Relaxed structures: I4/m Hf5Te4(100) on Fd-3m C(111)

2 cells of Hf5Te4(100) on 15 of C(111), with [001] along [10-1]; the film is strained by +2.2% and +0.0% in the plane and −1.2% along its normal. The learned potential PET-MAD placed the film on the substrate, for up to three pairs of terminations. DFT then relaxed up to 6 Å on each side of the interface, with the rest of the substrate held and the rest of the film rigid, and the same atoms of each slab alone.

The strained slab of I4/m Hf5Te4(100) alone (30 Hf and 24 Te atoms), relaxed in r2SCAN+rVV10:
54
Lattice="-7.5494 0 0 3.7747 -10.8966 0 0 0 30.24" pbc="T T F"
Te -3.359 -7.794 6.814
Te 0.416 -7.815 6.809
Hf -1.481 -9.595 8.023
Hf 2.31 -9.596 8.023
Hf -5.254 -6.536 8.627
Hf -1.46 -6.537 8.627
Te -7.132 -0.529 9.25
Te -3.357 -0.523 9.242
Hf -3.36 -8.362 9.912
Hf 0.415 -8.365 9.912
Te -3.353 -5.242 10.36
Te 0.421 -5.239 10.369
Hf -1.47 -10.479 11.284
Hf 2.3 -10.479 11.284
Hf -1.471 -6.922 11.843
Hf 2.307 -6.922 11.843
Te -5.245 -2.366 12.104
Te -1.471 -2.366 12.104
Te -3.362 -8.939 12.892
Te 0.413 -8.939 12.892
Hf -3.361 -4.333 13.106
Hf 0.413 -4.333 13.106
Hf -7.136 -0.867 13.706
Hf -3.361 -0.867 13.706
Te -5.249 -5.978 14.566
Te -1.474 -5.978 14.566
Hf -5.249 -2.928 15.12
Hf -1.474 -2.928 15.12
Te -1.474 -10.776 15.675
Te 2.3 -10.776 15.675
Hf -3.362 -4.989 16.535
Hf 0.413 -4.989 16.535
Hf -3.361 -1.524 17.135
Hf 0.413 -1.524 17.135
Te -3.361 -7.813 17.349
Te 0.414 -7.813 17.349
Te -5.249 -3.481 18.141
Te -1.474 -3.481 18.141
Hf -1.472 -9.813 18.39
Hf 2.303 -9.813 18.39
Hf -5.247 -6.275 18.977
Hf -1.473 -6.275 18.977
Te -7.136 -0.608 19.885
Te -3.361 -0.608 19.885
Hf -3.363 -8.362 20.328
Hf 0.412 -8.362 20.328
Te -3.36 -5.335 21.022
Te 0.414 -5.335 21.022
Hf -1.474 -10.194 21.633
Hf 2.301 -10.194 21.633
Hf -1.475 -7.157 22.225
Hf 2.3 -7.157 22.225
Te -3.36 -8.959 23.466
Te 0.414 -8.959 23.466
